Relaxed structures from a DFT study of these cases:
- a 2-atom Cu cluster on graphene
- a single Cu adatom on graphene
- a 3-atom Cu cluster on graphene
- a 4-atom Cu cluster on graphene
- a 5-atom Cu cluster on graphene
- a 6-atom Cu cluster on graphene

They can include metastable forms and reference structures, such as a clean host or a free molecule. Learned potentials proposed many of the starting structures, and made any amorphous part.

A slab (C50Cu, net moment 1 μB), relaxed in r2SCAN+rVV10:
51
Lattice="12.2745 0 0 6.1372 10.63 0 0 0 18.5" pbc="T T F"
C 0 0 1.992
C 2.454 0 1.991
C 4.909 0 1.992
C 7.363 0.003 1.996
C 9.82 0.002 1.996
C 1.228 0.709 1.99
C 3.683 0.709 1.99
C 6.137 0.71 1.991
C 8.593 0.71 1.994
C 11.049 0.71 1.99
C 1.226 2.126 1.992
C 3.683 2.126 1.992
C 6.137 2.126 1.988
C 8.592 2.126 1.989
C 11.046 2.125 1.988
C 2.456 2.835 1.997
C 4.912 2.834 1.991
C 7.366 2.836 1.988
C 9.82 2.835 1.988
C 12.274 2.833 1.991
C 2.454 4.249 2.01
C 4.911 4.25 1.996
C 12.272 4.249 1.997
C 7.365 4.252 1.989
C 9.818 4.252 1.989
C 3.686 4.957 2.011
C 6.139 4.96 1.994
C 8.593 4.961 1.988
C 11.046 4.96 1.995
C 13.499 4.956 2.013
C 3.692 6.371 2.034
C 6.139 6.377 1.996
C 8.591 6.378 1.988
C 11.044 6.377 1.997
C 13.491 6.371 2.04
C 4.915 7.086 2.01
C 7.366 7.087 1.99
C 9.819 7.087 1.991
C 12.27 7.087 2.013
C 4.911 8.505 2.009
C 7.365 8.504 1.992
C 9.818 8.503 1.992
C 12.272 8.505 2.01
C 14.729 8.516 2.034
C 6.138 9.213 1.997
C 8.593 9.213 1.99
C 11.047 9.213 1.997
C 13.5 9.218 2.011
C 15.959 9.218 2.01
C 14.73 7.088 2.09
Cu 14.692 7.061 4.166

A slab (C50Cu, net moment 1 μB), relaxed in r2SCAN+rVV10:
51
Lattice="12.2745 0 0 6.1372 10.63 0 0 0 18.5" pbc="T T F"
C 0 0 1.994
C 9.82 0 1.989
C 1.226 0.708 2.004
C 3.68 0.7 2.02
C 6.14 0.706 2.007
C 8.593 0.708 1.992
C 11.047 0.709 1.991
C 6.148 2.122 2.026
C 8.595 2.125 1.995
C 11.047 2.126 1.99
C 13.499 2.126 2.004
C 2.446 2.837 2.02
C 7.369 2.834 2.007
C 9.82 2.835 1.991
C 12.272 2.835 1.994
C 4.911 4.264 2.026
C 7.366 4.253 2.008
C 9.82 4.252 1.992
C 12.274 4.252 1.992
C 14.727 4.254 2.007
C 3.681 4.965 2.007
C 6.139 4.964 2.008
C 8.592 4.961 1.997
C 11.046 4.961 1.99
C 13.501 4.962 1.994
C 6.138 6.38 1.995
C 8.592 6.378 1.993
C 11.047 6.378 1.989
C 13.502 6.379 1.987
C 15.956 6.38 1.993
C 4.91 7.088 1.992
C 7.365 7.087 1.991
C 9.819 7.086 1.99
C 12.274 7.086 1.986
C 14.729 7.088 1.986
C 4.91 8.505 1.989
C 7.364 8.504 1.991
C 9.819 8.503 1.992
C 12.275 8.503 1.988
C 14.73 8.504 1.985
C 6.137 9.213 1.991
C 8.592 9.211 1.994
C 11.047 9.211 1.994
C 13.502 9.211 1.987
C 15.957 9.213 1.987
C 8.59 10.627 2.004
C 11.048 10.627 2.007
C 13.504 10.629 1.993
C 3.674 2.121 2.066
C 4.915 2.838 2.084
Cu 4.462 2.579 4.131

A slab (C50Cu, net moment 1 μB), relaxed in r2SCAN+rVV10:
51
Lattice="12.2745 0 0 6.1372 10.63 0 0 0 18.5" pbc="T T F"
C 7.369 0 2.007
C 9.82 0 1.991
C 12.272 -0.001 1.994
C 1.224 0.709 2.006
C 6.147 0.712 2.025
C 8.594 0.709 1.994
C 11.046 0.709 1.991
C 3.68 2.136 2.024
C 6.14 2.129 2.008
C 8.593 2.126 1.992
C 11.047 2.126 1.992
C 13.5 2.127 2.007
C 2.453 2.838 2.007
C 4.91 2.838 2.008
C 7.366 2.836 1.993
C 9.82 2.835 1.989
C 12.274 2.835 1.996
C 4.91 4.254 1.993
C 7.365 4.253 1.986
C 9.82 4.252 1.987
C 12.274 4.252 1.992
C 14.729 4.254 1.994
C 3.682 4.962 1.992
C 6.138 4.962 1.986
C 8.592 4.961 1.984
C 11.047 4.96 1.989
C 13.501 4.961 1.991
C 3.682 6.379 1.989
C 6.137 6.378 1.985
C 8.591 6.377 1.986
C 11.047 6.377 1.991
C 13.502 6.378 1.991
C 4.91 7.087 1.987
C 7.364 7.086 1.986
C 9.819 7.085 1.992
C 12.275 7.084 1.994
C 14.729 7.086 1.992
C 4.909 8.504 1.989
C 7.363 8.503 1.992
C 9.819 8.501 2.007
C 12.277 8.501 2.006
C 14.729 8.504 1.996
C 6.136 9.213 1.991
C 8.589 9.21 2.007
C 11.049 9.202 2.024
C 13.504 9.212 2.007
C 15.957 9.213 1.992
C 8.582 10.627 2.024
C 3.675 0.713 2.078
C 11.054 10.626 2.079
Cu 4.31 0.349 4.119

A slab (C50Cu, net moment 0.9 μB), relaxed in PBEsol:
51
Lattice="12.294 0 0 6.147 10.6469 0 0 0 18.5294" pbc="T T F"
C 7.381 0 2.013
C 9.836 0 1.988
C 12.291 -0.001 1.994
C 1.225 0.71 2.013
C 6.159 0.714 2.042
C 8.609 0.711 1.994
C 11.064 0.71 1.988
C 3.685 2.142 2.042
C 6.15 2.132 2.017
C 8.607 2.13 1.99
C 11.064 2.13 1.988
C 13.521 2.131 2.011
C 2.456 2.843 2.013
C 4.918 2.843 2.017
C 7.378 2.841 1.994
C 9.836 2.84 1.985
C 12.294 2.839 1.995
C 4.918 4.261 1.994
C 7.377 4.26 1.984
C 9.835 4.259 1.983
C 12.294 4.259 1.989
C 14.752 4.262 1.994
C 3.688 4.97 1.99
C 6.148 4.97 1.984
C 8.606 4.968 1.981
C 11.065 4.968 1.985
C 13.523 4.969 1.988
C 3.688 6.389 1.985
C 6.147 6.388 1.981
C 8.605 6.387 1.984
C 11.065 6.387 1.991
C 13.524 6.388 1.988
C 4.918 7.098 1.983
C 7.376 7.097 1.984
C 9.835 7.096 1.994
C 12.295 7.095 1.994
C 14.753 7.098 1.989
C 4.917 8.517 1.985
C 7.375 8.516 1.994
C 9.834 8.514 2.018
C 12.297 8.514 2.014
C 14.753 8.518 1.995
C 6.146 9.227 1.991
C 8.603 9.225 2.018
C 11.067 9.215 2.043
C 13.526 9.226 2.012
C 15.983 9.227 1.989
C 8.594 10.643 2.042
C 3.679 0.715 2.114
C 11.074 10.642 2.115
Cu 4.311 0.35 4.093

A slab (C50Cu, net moment 1 μB), relaxed in rev-vdW-DF2:
51
Lattice="12.3195 0 0 6.1598 10.669 0 0 0 18.5679" pbc="T T F"
C 7.395 0 2.015
C 9.856 0 1.995
C 12.317 -0.001 1.999
C 1.228 0.711 2.015
C 6.17 0.715 2.039
C 8.626 0.712 1.999
C 11.087 0.711 1.995
C 3.693 2.144 2.039
C 6.162 2.136 2.018
C 8.625 2.134 1.996
C 11.087 2.134 1.996
C 13.55 2.135 2.015
C 2.462 2.848 2.015
C 4.928 2.848 2.018
C 7.393 2.846 1.999
C 9.856 2.845 1.992
C 12.32 2.845 2.001
C 4.928 4.269 1.999
C 7.392 4.269 1.991
C 9.856 4.268 1.991
C 12.319 4.268 1.996
C 14.783 4.27 2
C 3.696 4.98 1.997
C 6.16 4.98 1.991
C 8.624 4.979 1.988
C 11.088 4.978 1.992
C 13.551 4.979 1.995
C 3.696 6.402 1.993
C 6.16 6.402 1.988
C 8.623 6.401 1.99
C 11.088 6.401 1.996
C 13.552 6.401 1.995
C 4.928 7.113 1.991
C 7.392 7.112 1.99
C 9.855 7.111 1.998
C 12.32 7.11 1.999
C 14.784 7.112 1.996
C 4.927 8.535 1.992
C 7.391 8.534 1.998
C 9.855 8.532 2.018
C 12.321 8.532 2.015
C 14.783 8.535 2.002
C 6.159 9.246 1.996
C 8.621 9.245 2.018
C 11.09 9.236 2.039
C 13.553 9.245 2.015
C 16.016 9.247 1.996
C 8.613 10.666 2.038
C 3.688 0.716 2.107
C 11.095 10.665 2.109
Cu 4.322 0.346 4.182

A slab (C50Cu2), relaxed in r2SCAN+rVV10:
52
Lattice="12.2745 0 0 6.1372 10.63 0 0 0 18.5" pbc="T T F"
C -0.001 -0.001 2.005
C 2.454 0 1.994
C 9.82 0 2.009
C 1.228 0.709 1.999
C 3.683 0.709 1.992
C 6.137 0.707 1.998
C 8.593 0.707 2.01
C 11.048 0.71 2.009
C 3.679 2.125 1.993
C 6.136 2.122 2.002
C 8.592 2.123 2.016
C 11.045 2.126 2.008
C 13.5 2.125 1.997
C 2.453 2.834 1.993
C 4.908 2.831 1.996
C 7.366 2.827 2.017
C 9.82 2.835 2.012
C 12.274 2.835 2.001
C 4.898 4.245 2
C 7.37 4.247 2.031
C 9.822 4.252 2.004
C 12.274 4.251 1.996
C 14.727 4.251 1.993
C 3.679 4.961 1.994
C 6.132 4.959 2.014
C 8.601 4.963 2.003
C 11.05 4.963 1.996
C 13.502 4.961 1.993
C 6.136 6.386 2.02
C 8.596 6.38 1.984
C 11.047 6.379 1.988
C 13.501 6.377 1.992
C 15.954 6.379 1.998
C 4.906 7.092 2.009
C 7.37 7.093 1.996
C 9.822 7.089 1.983
C 12.276 7.087 1.99
C 14.729 7.088 1.996
C 7.366 8.506 1.997
C 9.82 8.505 1.986
C 12.275 8.503 1.992
C 14.729 8.504 2.001
C 17.183 8.506 2.009
C 6.139 9.214 2.005
C 8.595 9.215 1.992
C 11.049 9.213 1.989
C 13.503 9.213 1.998
C 15.957 9.214 2.007
C 11.045 10.629 1.992
C 13.501 10.629 2.003
Cu 6.611 5.147 4.014
Cu 7.104 5.5 6.124

A slab (C50Cu2), relaxed in r2SCAN+rVV10:
52
Lattice="12.2745 0 0 6.1372 10.63 0 0 0 18.5" pbc="T T F"
C 2.454 0 2.002
C 4.909 0 1.999
C 7.363 0 1.997
C 12.273 0 2
C 1.228 0.71 2
C 3.684 0.71 1.999
C 6.138 0.708 1.998
C 8.593 0.71 2
C 11.048 0.708 2.001
C 1.227 2.125 1.997
C 3.681 2.126 1.994
C 6.134 2.123 1.996
C 8.591 2.124 2.004
C 11.048 2.123 2.004
C 2.456 2.835 1.993
C 4.91 2.835 1.992
C 7.363 2.832 2.001
C 9.823 2.831 2.009
C 12.276 2.834 1.999
C 7.354 4.245 2.007
C 9.828 4.245 2.019
C 2.454 4.251 1.989
C 4.907 4.251 1.989
C 12.276 4.25 1.995
C 3.682 4.961 1.988
C 6.135 4.96 1.993
C 8.592 4.954 2.04
C 11.054 4.961 1.999
C 13.504 4.961 1.99
C 6.133 6.379 1.994
C 8.59 6.384 2.043
C 11.051 6.38 1.998
C 13.502 6.377 1.989
C 15.955 6.377 1.988
C 4.908 7.088 1.99
C 7.356 7.094 2.011
C 9.828 7.093 2.017
C 12.278 7.088 1.993
C 14.73 7.087 1.989
C 7.362 8.507 2.006
C 9.821 8.507 2.009
C 12.275 8.505 1.996
C 14.729 8.504 1.992
C 17.183 8.504 1.994
C 6.137 9.215 1.999
C 8.593 9.215 2.007
C 11.05 9.215 2.002
C 13.504 9.214 1.994
C 15.957 9.213 1.994
C 15.956 10.629 1.999
Cu 8.796 5.633 4.026
Cu 9.08 5.648 6.21

A slab (C50Cu2), relaxed in r2SCAN+rVV10:
52
Lattice="12.2745 0 0 6.1372 10.63 0 0 0 18.5" pbc="T T F"
C 2.454 -0.001 1.999
C 4.909 0.001 1.994
C 7.364 0 1.986
C 1.228 0.706 2
C 3.683 0.709 1.999
C 6.138 0.709 1.991
C 8.592 0.709 1.985
C 11.047 0.707 1.991
C 1.229 2.122 2.008
C 3.681 2.126 2.002
C 6.136 2.126 1.994
C 8.59 2.125 1.99
C 11.046 2.121 1.998
C 2.457 2.835 2.008
C 4.91 2.835 1.998
C 7.364 2.835 1.994
C 9.817 2.832 1.997
C 12.277 2.824 2.017
C 9.809 4.247 2.016
C 12.28 4.248 2.047
C 2.458 4.252 2.007
C 4.91 4.251 1.998
C 7.362 4.251 1.999
C 3.686 4.962 1.999
C 6.138 4.961 1.998
C 8.589 4.961 2.007
C 11.041 4.965 2.047
C 13.513 4.966 2.016
C 3.683 6.378 1.994
C 6.137 6.377 1.998
C 8.59 6.378 2.008
C 11.045 6.389 2.017
C 13.505 6.381 1.997
C 4.911 7.087 1.994
C 7.366 7.087 2.002
C 9.819 7.091 2.008
C 12.276 7.092 1.998
C 14.732 7.089 1.99
C 4.909 8.503 1.991
C 7.364 8.504 1.999
C 9.818 8.506 2
C 12.274 8.506 1.991
C 14.729 8.505 1.985
C 6.138 9.212 1.994
C 8.592 9.213 1.999
C 11.047 9.215 1.995
C 13.503 9.214 1.985
C 15.958 9.213 1.986
C 6.137 10.628 1.995
C 15.955 10.629 1.985
Cu 11.664 4.607 4.037
Cu 11.666 4.609 6.233

A slab (C50Cu2), relaxed in r2SCAN+rVV10:
52
Lattice="12.2745 0 0 6.1372 10.63 0 0 0 18.5" pbc="T T F"
C 2.451 0.001 1.993
C 4.909 0.009 2.019
C 7.367 0.001 1.995
C 9.82 -0.001 1.993
C 12.273 -0.001 1.992
C 1.227 0.71 1.991
C 3.678 0.714 2.004
C 6.143 0.714 2.005
C 8.594 0.71 1.993
C 11.048 0.71 1.992
C 3.68 2.128 2.004
C 6.137 2.128 2.005
C 8.592 2.127 1.995
C 11.046 2.126 1.992
C 13.501 2.126 1.994
C 2.454 2.836 1.999
C 4.91 2.836 2.007
C 7.367 2.836 2
C 9.821 2.836 1.994
C 12.275 2.835 1.993
C 2.454 4.251 2.001
C 4.909 4.252 2.006
C 7.364 4.252 2.002
C 9.819 4.252 1.995
C 12.274 4.251 1.994
C 3.683 4.961 2.005
C 6.138 4.961 2.005
C 8.593 4.96 1.999
C 11.048 4.96 1.994
C 13.503 4.96 1.998
C 3.682 6.377 2.004
C 6.136 6.377 2.004
C 8.59 6.376 2.002
C 11.046 6.375 1.995
C 13.503 6.376 2.002
C 4.91 7.087 2.003
C 7.364 7.086 2.003
C 9.818 7.082 2.001
C 12.277 7.082 2.001
C 14.731 7.086 2.003
C 4.909 8.503 1.999
C 7.362 8.503 2
C 9.81 8.499 2.011
C 12.283 8.498 2.011
C 14.731 8.503 2
C 6.137 9.213 1.996
C 8.587 9.214 1.999
C 11.048 9.212 2.006
C 13.509 9.214 2.001
C 15.959 9.214 1.997
Cu 11.021 9.294 4.038
Cu 10.987 9.291 6.234

A slab (C50Cu2), relaxed in r2SCAN+rVV10:
52
Lattice="12.2745 0 0 6.1372 10.63 0 0 0 18.5" pbc="T T F"
C 2.46 0.001 2
C 4.911 0 1.986
C 7.364 0 1.985
C 9.815 0.001 1.998
C 12.274 0.007 2.047
C 1.237 0.715 2.018
C 3.685 0.71 1.991
C 6.137 0.709 1.986
C 8.59 0.71 1.991
C 11.038 0.715 2.017
C 1.23 2.13 2.008
C 3.683 2.127 1.995
C 6.137 2.127 1.991
C 8.591 2.127 1.995
C 11.045 2.129 2.008
C 2.457 2.836 1.999
C 4.91 2.836 1.994
C 7.364 2.836 1.994
C 9.818 2.836 2
C 12.274 2.836 2.008
C 2.455 4.253 1.997
C 4.91 4.252 1.998
C 7.365 4.252 1.999
C 9.819 4.253 1.999
C 12.274 4.251 2.001
C 3.682 4.96 1.997
C 6.137 4.961 2.001
C 8.592 4.96 1.999
C 11.047 4.96 1.998
C 13.502 4.96 1.997
C 3.68 6.376 1.998
C 6.137 6.377 2.008
C 8.594 6.376 2
C 11.047 6.377 1.994
C 13.501 6.377 1.993
C 4.907 7.083 2.007
C 7.367 7.083 2.009
C 9.82 7.086 1.995
C 12.274 7.086 1.99
C 14.728 7.085 1.993
C 7.374 8.498 2.018
C 9.822 8.503 1.992
C 12.274 8.503 1.986
C 14.727 8.503 1.989
C 17.175 8.498 2.016
C 6.137 9.205 2.047
C 8.597 9.211 2
C 11.048 9.213 1.986
C 13.501 9.213 1.985
C 15.952 9.211 1.997
Cu 6.163 9.93 4.032
Cu 6.238 9.921 6.226

A slab (C50Cu2), relaxed in r2SCAN+rVV10:
52
Lattice="12.2745 0 0 6.1372 10.63 0 0 0 18.5" pbc="T T F"
C 0 0 1.999
C 2.455 -0.001 2.002
C 4.91 0 2
C 7.365 0.001 2
C 9.819 0 1.999
C 1.227 0.708 1.999
C 3.683 0.708 2
C 6.137 0.708 2
C 8.592 0.71 2.002
C 11.047 0.708 1.998
C 1.228 2.125 1.992
C 3.682 2.125 1.996
C 6.135 2.124 2.003
C 8.592 2.125 2.009
C 11.049 2.124 1.997
C 2.455 2.834 1.99
C 4.909 2.834 1.998
C 7.362 2.831 2.011
C 9.822 2.832 2.006
C 12.275 2.833 1.991
C 7.355 4.245 2.02
C 9.829 4.246 2.013
C 2.455 4.251 1.984
C 4.907 4.251 1.994
C 12.277 4.251 1.985
C 3.681 4.961 1.986
C 6.133 4.959 2.002
C 8.592 4.953 2.047
C 11.052 4.959 1.992
C 13.504 4.96 1.981
C 6.132 6.38 2.002
C 8.592 6.385 2.048
C 11.052 6.38 1.993
C 13.503 6.378 1.981
C 15.955 6.378 1.986
C 4.907 7.088 1.994
C 7.355 7.093 2.02
C 9.829 7.093 2.014
C 12.277 7.088 1.985
C 14.729 7.087 1.984
C 7.362 8.507 2.011
C 9.822 8.507 2.007
C 12.276 8.505 1.992
C 14.729 8.505 1.99
C 17.183 8.505 1.997
C 6.135 9.214 2.002
C 8.592 9.214 2.009
C 11.049 9.214 1.998
C 13.503 9.214 1.993
C 15.956 9.214 1.995
Cu 8.598 5.655 4.033
Cu 8.613 5.646 6.227

A slab (C50Cu2), relaxed in PBEsol:
52
Lattice="12.294 0 0 6.147 10.6469 0 0 0 18.5294" pbc="T T F"
C 0 0.001 1.995
C 2.458 0 2.001
C 4.918 0.001 1.995
C 7.376 0 1.995
C 9.835 0 1.995
C 1.229 0.71 1.996
C 3.688 0.709 1.996
C 6.146 0.709 1.995
C 8.606 0.71 2
C 11.065 0.709 1.995
C 1.23 2.129 1.991
C 3.687 2.128 1.991
C 6.144 2.127 1.999
C 8.606 2.128 2.012
C 11.067 2.128 1.999
C 2.459 2.839 1.987
C 4.916 2.838 1.994
C 7.373 2.835 2.015
C 9.838 2.835 2.014
C 12.295 2.838 1.993
C 2.459 4.258 1.982
C 4.915 4.258 1.992
C 7.366 4.252 2.036
C 9.845 4.252 2.035
C 12.297 4.258 1.991
C 3.687 4.969 1.983
C 6.142 4.967 2.009
C 11.069 4.967 2.008
C 13.525 4.969 1.982
C 6.142 6.39 2.009
C 11.069 6.39 2.008
C 13.525 6.388 1.982
C 15.981 6.388 1.983
C 4.915 7.099 1.992
C 7.366 7.105 2.036
C 9.845 7.105 2.036
C 12.296 7.099 1.991
C 14.753 7.099 1.982
C 7.374 8.521 2.015
C 9.838 8.521 2.015
C 12.295 8.519 1.993
C 14.753 8.518 1.987
C 17.21 8.519 1.994
C 6.145 9.229 2
C 8.606 9.229 2.013
C 11.067 9.229 1.999
C 13.524 9.228 1.991
C 15.982 9.228 1.991
C 8.606 4.96 2.081
C 8.606 6.396 2.081
Cu 8.609 5.666 4.047
Cu 8.616 5.663 6.245

A slab (C50Cu2), relaxed in rev-vdW-DF2:
52
Lattice="12.3195 0 0 6.1598 10.669 0 0 0 18.5679" pbc="T T F"
C 0 0.001 2.004
C 2.465 -0.001 2.009
C 4.928 0.001 2.004
C 7.392 0 2.005
C 9.856 0 2.005
C 1.232 0.71 2.005
C 3.696 0.712 2.005
C 6.16 0.711 2.004
C 8.624 0.712 2.008
C 11.088 0.71 2.004
C 1.232 2.132 2
C 3.696 2.134 2
C 6.158 2.133 2.005
C 8.624 2.133 2.016
C 11.089 2.132 2.006
C 2.464 2.844 1.996
C 4.927 2.845 2
C 7.39 2.843 2.016
C 9.858 2.842 2.016
C 12.32 2.843 2.001
C 2.463 4.267 1.99
C 4.925 4.267 1.995
C 7.383 4.262 2.028
C 9.865 4.261 2.029
C 12.321 4.266 1.997
C 3.693 4.978 1.989
C 6.155 4.977 2.006
C 11.092 4.978 2.007
C 13.552 4.979 1.99
C 3.695 6.401 1.989
C 6.155 6.403 2.006
C 11.092 6.403 2.007
C 13.553 6.402 1.99
C 4.925 7.114 1.995
C 7.382 7.118 2.028
C 9.865 7.12 2.029
C 12.322 7.114 1.997
C 14.784 7.113 1.99
C 4.927 8.536 2
C 7.389 8.537 2.016
C 9.858 8.539 2.017
C 12.32 8.536 2.001
C 14.783 8.536 1.996
C 6.158 9.248 2.006
C 8.623 9.247 2.017
C 11.089 9.249 2.006
C 13.552 9.247 2
C 16.015 9.247 2
C 8.624 4.972 2.067
C 8.624 6.409 2.068
Cu 8.626 5.68 4.088
Cu 8.631 5.678 6.315

A slab (C50Cu3), relaxed in r2SCAN+rVV10:
53
Lattice="12.2745 0 0 6.1372 10.63 0 0 0 18.5" pbc="T T F"
C -0.001 0 1.976
C 2.449 0.003 1.994
C 4.907 0.012 2.038
C 7.375 0.006 1.974
C 9.824 0.002 1.964
C 1.222 0.71 1.997
C 3.667 0.717 2.035
C 6.147 0.717 2.03
C 8.596 0.711 1.977
C 11.046 0.709 1.981
C 1.228 2.128 2.022
C 3.681 2.132 2.041
C 6.141 2.133 2.036
C 8.595 2.129 2.003
C 11.048 2.127 2.005
C 2.451 2.835 2.035
C 4.908 2.836 2.038
C 7.366 2.837 2.019
C 9.819 2.833 2.01
C 12.272 2.834 2.023
C 2.459 4.252 2.035
C 4.912 4.253 2.024
C 7.366 4.254 2.01
C 9.818 4.25 2.018
C 12.276 4.25 2.037
C 3.682 4.959 2.022
C 6.136 4.96 2.005
C 8.59 4.958 2.003
C 11.043 4.953 2.035
C 13.504 4.955 2.041
C 3.687 6.377 1.997
C 6.138 6.378 1.981
C 8.588 6.376 1.977
C 11.038 6.369 2.03
C 13.517 6.369 2.035
C 4.91 7.086 1.977
C 7.36 7.085 1.965
C 9.809 7.081 1.974
C 12.277 7.075 2.037
C 14.735 7.084 1.993
C 4.912 8.504 1.963
C 7.362 8.504 1.958
C 9.807 8.5 1.95
C 12.287 8.508 1.975
C 14.738 8.505 1.958
C 6.135 9.212 1.964
C 8.584 9.212 1.958
C 11.035 9.209 1.975
C 13.514 9.217 1.95
C 15.959 9.213 1.957
Cu 12.062 7.745 4.018
Cu 11.264 9.965 4.018
Cu 11.665 8.855 5.979

A slab (C50Cu3), relaxed in r2SCAN+rVV10:
53
Lattice="12.2745 0 0 6.1372 10.63 0 0 0 18.5" pbc="T T F"
C 3.673 2.123 1.941
C 6.142 2.128 1.944
C 8.604 2.125 1.94
C 4.894 2.83 1.939
C 7.38 2.835 1.929
C 0.002 0.002 1.987
C 9.825 -0.001 1.989
C 1.224 0.708 1.972
C 3.674 0.703 1.974
C 6.137 0.698 2.031
C 8.598 0.704 1.978
C 11.048 0.708 1.974
C 11.051 2.126 1.961
C 13.501 2.127 1.962
C 2.448 2.835 1.957
C 9.824 2.835 1.952
C 12.273 2.835 1.965
C 4.899 4.256 2.016
C 7.381 4.254 1.984
C 9.825 4.253 1.969
C 12.275 4.253 1.977
C 14.724 4.255 1.982
C 3.667 4.967 2.014
C 8.6 4.963 1.991
C 11.047 4.962 1.986
C 13.497 4.962 1.992
C 8.595 6.381 2.023
C 11.048 6.38 2.014
C 13.503 6.38 2.018
C 15.955 6.382 2.031
C 4.908 7.09 2.044
C 7.365 7.09 2.041
C 9.818 7.085 2.025
C 12.272 7.086 2.027
C 14.727 7.086 2.029
C 4.912 8.507 2.028
C 7.365 8.507 2.026
C 9.818 8.503 2.031
C 12.276 8.503 2.043
C 14.734 8.504 2.032
C 6.136 9.213 2.016
C 8.59 9.211 2.016
C 11.043 9.207 2.041
C 13.504 9.207 2.04
C 15.956 9.212 2.019
C 8.589 10.628 1.985
C 11.037 10.622 2.026
C 13.515 10.622 2.027
C 6.141 4.967 2.054
C 6.139 6.391 2.058
Cu 6.081 1.637 3.991
Cu 5.799 4 3.966
Cu 6.018 2.839 5.931

A slab (C50Cu3), relaxed in r2SCAN+rVV10:
53
Lattice="12.2745 0 0 6.1372 10.63 0 0 0 18.5" pbc="T T F"
C 12.271 8.504 1.949
C 14.715 8.501 1.933
C 6.148 9.216 1.947
C 13.492 9.213 1.943
C 0.009 0.005 1.976
C 2.458 0.001 1.97
C 4.909 0.001 1.974
C 7.358 0.004 1.983
C 9.818 0.011 2.034
C 1.231 0.71 1.984
C 3.681 0.708 1.986
C 6.132 0.71 1.992
C 8.578 0.717 2.031
C 11.056 0.717 2.029
C 1.23 2.128 2.014
C 3.683 2.127 2.014
C 6.138 2.128 2.021
C 8.591 2.132 2.041
C 11.051 2.132 2.041
C 2.454 2.832 2.023
C 4.908 2.833 2.028
C 7.361 2.835 2.034
C 9.818 2.836 2.041
C 12.277 2.836 2.029
C 2.454 4.25 2.036
C 4.911 4.25 2.043
C 7.369 4.252 2.031
C 9.822 4.253 2.025
C 12.276 4.254 2.021
C 6.14 4.955 2.034
C 8.592 4.959 2.018
C 11.046 4.96 2.01
C 13.499 4.958 2.017
C 6.154 6.369 2.019
C 8.597 6.377 1.992
C 11.047 6.378 1.982
C 13.496 6.376 1.983
C 15.95 6.371 2.05
C 4.918 7.079 2.022
C 7.37 7.083 1.984
C 9.82 7.086 1.974
C 12.27 7.086 1.963
C 14.716 7.083 1.976
C 4.924 8.508 1.956
C 7.372 8.504 1.957
C 9.821 8.504 1.962
C 8.593 9.213 1.96
C 11.043 9.213 1.959
C 15.948 9.209 1.956
C 3.679 4.95 2.053
Cu 16.62 7.53 3.988
Cu 16.065 9.834 4.004
Cu 16.245 8.65 5.951

A slab (C50Cu3), relaxed in r2SCAN+rVV10:
53
Lattice="12.2745 0 0 6.1372 10.63 0 0 0 18.5" pbc="T T F"
C 3.682 4.961 1.789
C 2.45 2.822 1.938
C 2.454 4.248 1.894
C 4.914 4.254 1.893
C 6.151 4.962 1.936
C 15.953 6.381 1.895
C 14.72 7.098 1.937
C -0.001 0 2.027
C 7.366 0.001 2.026
C 9.821 0.002 2.017
C 1.227 0.706 2.013
C 3.68 0.703 2.02
C 6.139 0.706 2.037
C 8.592 0.71 2.02
C 11.047 0.708 2.021
C 1.224 2.122 1.982
C 3.677 2.116 1.983
C 6.146 2.121 2.025
C 8.594 2.124 2.016
C 11.045 2.126 2.017
C 4.912 2.829 2.002
C 7.369 2.831 2.003
C 9.821 2.834 2.02
C 12.271 2.833 2.004
C 12.266 4.247 2.026
C 7.371 4.251 1.98
C 9.82 4.25 2.026
C 8.595 4.961 2.011
C 11.044 4.96 2.037
C 13.496 4.962 2.002
C 6.149 6.378 1.983
C 8.595 6.377 2.023
C 11.045 6.378 2.037
C 13.495 6.389 1.983
C 4.914 7.091 2.002
C 7.37 7.088 2.02
C 9.821 7.087 2.038
C 12.27 7.091 2.02
C 7.366 8.505 2.037
C 9.819 8.504 2.04
C 12.274 8.507 2.023
C 14.727 8.51 1.98
C 17.184 8.514 2.026
C 6.138 9.215 2.038
C 8.591 9.211 2.038
C 11.045 9.214 2.038
C 13.5 9.215 2.012
C 15.957 9.218 2.003
C 8.59 10.628 2.024
C 11.047 10.628 2.037
Cu 4.466 3.856 4.058
Cu 14.609 4.824 4.054
Cu 4.238 6.186 4.053

A slab (C50Cu3, net moment 0.2 μB), relaxed in r2SCAN+rVV10:
53
Lattice="12.2745 0 0 6.1372 10.63 0 0 0 18.5" pbc="T T F"
C 9.813 0 2.035
C 1.224 0.719 2.021
C 6.144 0.709 2.035
C 8.59 0.71 2.025
C 11.031 0.715 2.043
C 3.685 2.141 2.028
C 6.139 2.127 2.029
C 8.59 2.127 2.014
C 11.041 2.131 2.003
C 13.5 2.139 1.977
C 2.456 2.844 1.984
C 4.913 2.84 2.022
C 7.363 2.836 2.012
C 9.816 2.837 1.996
C 12.271 2.84 1.974
C 4.911 4.256 2.001
C 7.364 4.253 1.992
C 9.819 4.254 1.974
C 12.274 4.255 1.963
C 14.73 4.257 1.974
C 3.683 4.963 1.988
C 6.138 4.961 1.992
C 8.591 4.96 1.973
C 11.046 4.961 1.964
C 13.502 4.963 1.964
C 3.682 6.378 1.993
C 6.137 6.376 1.987
C 8.593 6.376 1.961
C 11.049 6.377 1.962
C 13.503 6.378 1.975
C 4.909 7.083 2.001
C 7.365 7.081 1.971
C 9.821 7.083 1.959
C 12.276 7.085 1.973
C 14.73 7.086 1.993
C 4.906 8.498 2.023
C 7.364 8.495 1.981
C 9.823 8.498 1.969
C 12.278 8.501 1.994
C 14.73 8.503 2.013
C 6.134 9.198 2.029
C 8.594 9.199 1.973
C 11.053 9.208 2
C 13.504 9.212 2.014
C 15.955 9.211 2.029
C 8.595 10.621 2.02
C 11.063 10.624 2.043
C 13.504 10.628 2.025
C 3.694 0.713 2.065
C 18.399 10.627 2.066
Cu 0.666 0.188 4.061
Cu 3.032 0.44 4.062
Cu 1.851 0.281 6.01
